Relaxed surfaces of Pt5Co4 (I4/mmm)

Miller indices refer to the conventional cell with roughly a = 8.1 Å, c = 3.8 Å. A slab's termination, or an adsorbate's site, needn't be the most stable one. Unless it was free, the lattice is the bulk crystal's, which may come from another functional.

A (301) slab (16 Co and 20 Pt atoms, net moment 39.9 μB), relaxed in RPBE:
36
Lattice="8.0949 0 0 3.9068 7.0897 0 0 0 20.9885" pbc="T T F"
Pt 6.622 0.77 7.145
Pt 3.871 5.428 7.145
Pt 9.174 5.419 7.144
Pt 1.298 0.766 7.178
Pt 5.166 3.052 7.18
Co 3.956 0.732 7.284
Co 7.997 3.035 7.296
Co 2.55 3.111 7.284
Co 6.518 5.539 7.296
Co 7.933 1.57 9.307
Pt 6.575 3.884 9.314
Co 5.204 6.19 9.307
Pt 2.571 1.519 9.404
Co 5.342 1.518 9.36
Pt 9.343 3.84 9.42
Co 3.908 3.946 9.36
Pt 7.872 6.33 9.42
Pt 10.65 6.291 9.481
Pt 3.956 2.337 11.508
Pt 0.033 0.02 11.584
Co 5.358 0.021 11.629
Pt 6.734 2.298 11.568
Co 2.604 4.682 11.629
Pt 5.263 4.789 11.568
Co 9.402 2.438 11.682
Pt 8.031 4.744 11.675
Co 6.673 7.058 11.682
Co 6.744 0.806 13.704
Co 8.088 3.09 13.693
Co 3.961 5.517 13.704
Co 6.61 5.593 13.693
Pt 1.307 0.772 13.811
Pt 4.077 0.768 13.843
Pt 2.64 3.2 13.843
Pt 5.432 3.209 13.845
Pt 9.44 5.577 13.809

A (301) slab with O added as an adsorbate (16 Co, 1 O and 20 Pt atoms, net moment 39.4 μB), relaxed in RPBE with the first 18 atoms held:
37
Lattice="8.0949 0 0 3.9068 7.0897 0 0 0 20.9885" pbc="T T F"
Pt 1.298 0.766 5.928
Pt 6.622 0.77 5.895
Pt 5.166 3.052 5.93
Pt 3.871 5.428 5.895
Pt 9.174 5.419 5.894
Co 3.956 0.732 6.034
Co 7.997 3.035 6.046
Co 2.55 3.111 6.034
Co 6.518 5.539 6.046
Co 5.342 1.518 8.11
Co 7.933 1.57 8.057
Co 3.908 3.946 8.11
Pt 6.575 3.884 8.064
Co 5.204 6.19 8.057
Pt 2.571 1.519 8.154
Pt 9.343 3.84 8.17
Pt 7.872 6.33 8.17
Pt 10.65 6.291 8.231
Pt 3.972 2.346 10.235
Pt 0.027 0.016 10.341
Co 5.362 0.038 10.335
Pt 6.739 2.298 10.332
Co 2.621 4.678 10.335
Pt 5.266 4.793 10.332
Co 9.406 2.448 10.414
Pt 8.048 4.754 10.425
Co 6.684 7.056 10.414
Co 8.103 3.107 12.433
Co 6.632 5.597 12.433
Pt 1.372 0.811 12.523
Pt 4.087 0.801 12.562
Co 6.79 0.879 12.559
Pt 2.674 3.193 12.562
Pt 5.454 3.222 12.599
Co 4.047 5.523 12.559
Pt 9.351 5.524 12.594
O 10.907 6.443 13.646

A (301) slab with O added as an adsorbate (16 Co, 1 O and 20 Pt atoms, net moment 39.9 μB), relaxed in RPBE with the first 18 atoms held:
37
Lattice="8.0949 0 0 3.9068 7.0897 0 0 0 20.9885" pbc="T T F"
Pt 1.298 0.766 5.928
Pt 6.622 0.77 5.895
Pt 5.166 3.052 5.93
Pt 3.871 5.428 5.895
Pt 9.174 5.419 5.894
Co 3.956 0.732 6.034
Co 7.997 3.035 6.046
Co 2.55 3.111 6.034
Co 6.518 5.539 6.046
Co 5.342 1.518 8.11
Co 7.933 1.57 8.057
Co 3.908 3.946 8.11
Pt 6.575 3.884 8.064
Co 5.204 6.19 8.057
Pt 2.571 1.519 8.154
Pt 9.343 3.84 8.17
Pt 7.872 6.33 8.17
Pt 10.65 6.291 8.231
Pt 3.965 2.331 10.25
Pt 0.028 0.011 10.341
Pt 6.726 2.306 10.322
Pt 5.25 4.785 10.309
Co 5.36 0.024 10.35
Co 9.404 2.432 10.41
Co 2.614 4.679 10.357
Pt 8.017 4.748 10.425
Co 6.66 7.039 10.439
Co 6.751 0.805 12.447
Co 8.124 3.082 12.424
Pt 1.323 0.829 12.533
Co 3.947 5.577 12.547
Co 6.706 5.591 12.536
Pt 9.455 5.583 12.539
Pt 4.104 0.769 12.564
Pt 2.628 3.204 12.554
Pt 5.471 3.117 12.686
O 5.354 4.96 13.655

A (301) slab with CO added as an adsorbate (1 C, 16 Co, 1 O and 20 Pt atoms, net moment 38.2 μB), relaxed in RPBE with the first 18 atoms held:
38
Lattice="8.0949 0 0 3.9068 7.0897 0 0 0 20.9885" pbc="T T F"
Pt 1.298 0.766 5.928
Pt 6.622 0.77 5.895
Pt 5.166 3.052 5.93
Pt 3.871 5.428 5.895
Pt 9.174 5.419 5.894
Co 3.956 0.732 6.034
Co 7.997 3.035 6.046
Co 2.55 3.111 6.034
Co 6.518 5.539 6.046
Co 5.342 1.518 8.11
Co 7.933 1.57 8.057
Co 3.908 3.946 8.11
Pt 6.575 3.884 8.064
Co 5.204 6.19 8.057
Pt 2.571 1.519 8.154
Pt 9.343 3.84 8.17
Pt 7.872 6.33 8.17
Pt 10.65 6.291 8.231
Pt 3.964 2.338 10.243
Pt 0.02 0.006 10.344
Pt 6.74 2.295 10.318
Co 2.603 4.668 10.331
Pt 5.246 4.791 10.336
Co 5.358 0.024 10.36
Co 9.409 2.435 10.431
Pt 8.026 4.747 10.422
Co 6.667 7.057 10.416
Co 6.749 0.819 12.448
Co 8.096 3.1 12.436
Co 6.626 5.595 12.435
Pt 9.428 5.565 12.535
Pt 1.33 0.811 12.55
Pt 4.091 0.77 12.579
Pt 2.658 3.211 12.564
Pt 5.458 3.194 12.594
Co 4.011 5.56 12.6
C 3.982 5.604 14.344
O 3.986 5.639 15.505

A (301) slab with CO added as an adsorbate (1 C, 16 Co, 1 O and 20 Pt atoms, net moment 39.1 μB), relaxed in RPBE with the first 18 atoms held:
38
Lattice="8.0949 0 0 3.9068 7.0897 0 0 0 20.9885" pbc="T T F"
Pt 1.298 0.766 5.928
Pt 6.622 0.77 5.895
Pt 5.166 3.052 5.93
Pt 3.871 5.428 5.895
Pt 9.174 5.419 5.894
Co 3.956 0.732 6.034
Co 7.997 3.035 6.046
Co 2.55 3.111 6.034
Co 6.518 5.539 6.046
Co 5.342 1.518 8.11
Co 7.933 1.57 8.057
Co 3.908 3.946 8.11
Pt 6.575 3.884 8.064
Co 5.204 6.19 8.057
Pt 2.571 1.519 8.154
Pt 9.343 3.84 8.17
Pt 7.872 6.33 8.17
Pt 10.65 6.291 8.231
Pt 0.042 0.021 10.327
Pt 3.969 2.345 10.258
Pt 6.736 2.297 10.323
Pt 5.266 4.778 10.32
Co 5.362 0.021 10.374
Co 9.405 2.412 10.388
Co 2.605 4.681 10.358
Pt 8.023 4.724 10.426
Co 6.667 7.067 10.422
Co 6.749 0.751 12.44
Co 3.937 5.54 12.439
Co 6.605 5.639 12.43
Pt 1.299 0.799 12.545
Pt 9.424 5.572 12.55
Pt 4.067 0.766 12.572
Co 8.071 3.14 12.569
Pt 2.633 3.211 12.559
Pt 5.408 3.22 12.723
C 6.838 3.182 14.108
O 6.984 3.179 15.279

A (301) slab with CO added as an adsorbate (1 C, 16 Co, 1 O and 20 Pt atoms, net moment 38.9 μB), relaxed in RPBE with the first 18 atoms held:
38
Lattice="8.0949 0 0 3.9068 7.0897 0 0 0 20.9885" pbc="T T F"
Pt 1.298 0.766 5.928
Pt 6.622 0.77 5.895
Pt 5.166 3.052 5.93
Pt 3.871 5.428 5.895
Pt 9.174 5.419 5.894
Co 3.956 0.732 6.034
Co 7.997 3.035 6.046
Co 2.55 3.111 6.034
Co 6.518 5.539 6.046
Co 5.342 1.518 8.11
Co 7.933 1.57 8.057
Co 3.908 3.946 8.11
Pt 6.575 3.884 8.064
Co 5.204 6.19 8.057
Pt 2.571 1.519 8.154
Pt 9.343 3.84 8.17
Pt 7.872 6.33 8.17
Pt 10.65 6.291 8.231
Pt 3.967 2.34 10.25
Pt 0.032 0.019 10.339
Pt 6.739 2.292 10.313
Pt 5.274 4.783 10.316
Co 5.362 0.03 10.361
Co 9.403 2.421 10.415
Co 2.616 4.682 10.36
Pt 8.036 4.73 10.43
Co 6.68 7.06 10.424
Co 3.979 5.521 12.446
Co 6.624 5.617 12.431
Pt 1.348 0.769 12.545
Co 6.784 0.838 12.542
Co 8.119 3.112 12.515
Pt 9.47 5.596 12.54
Pt 4.079 0.752 12.568
Pt 2.648 3.215 12.564
Pt 5.422 3.233 12.671
C 6.816 2.392 13.902
O 6.966 2.317 15.084
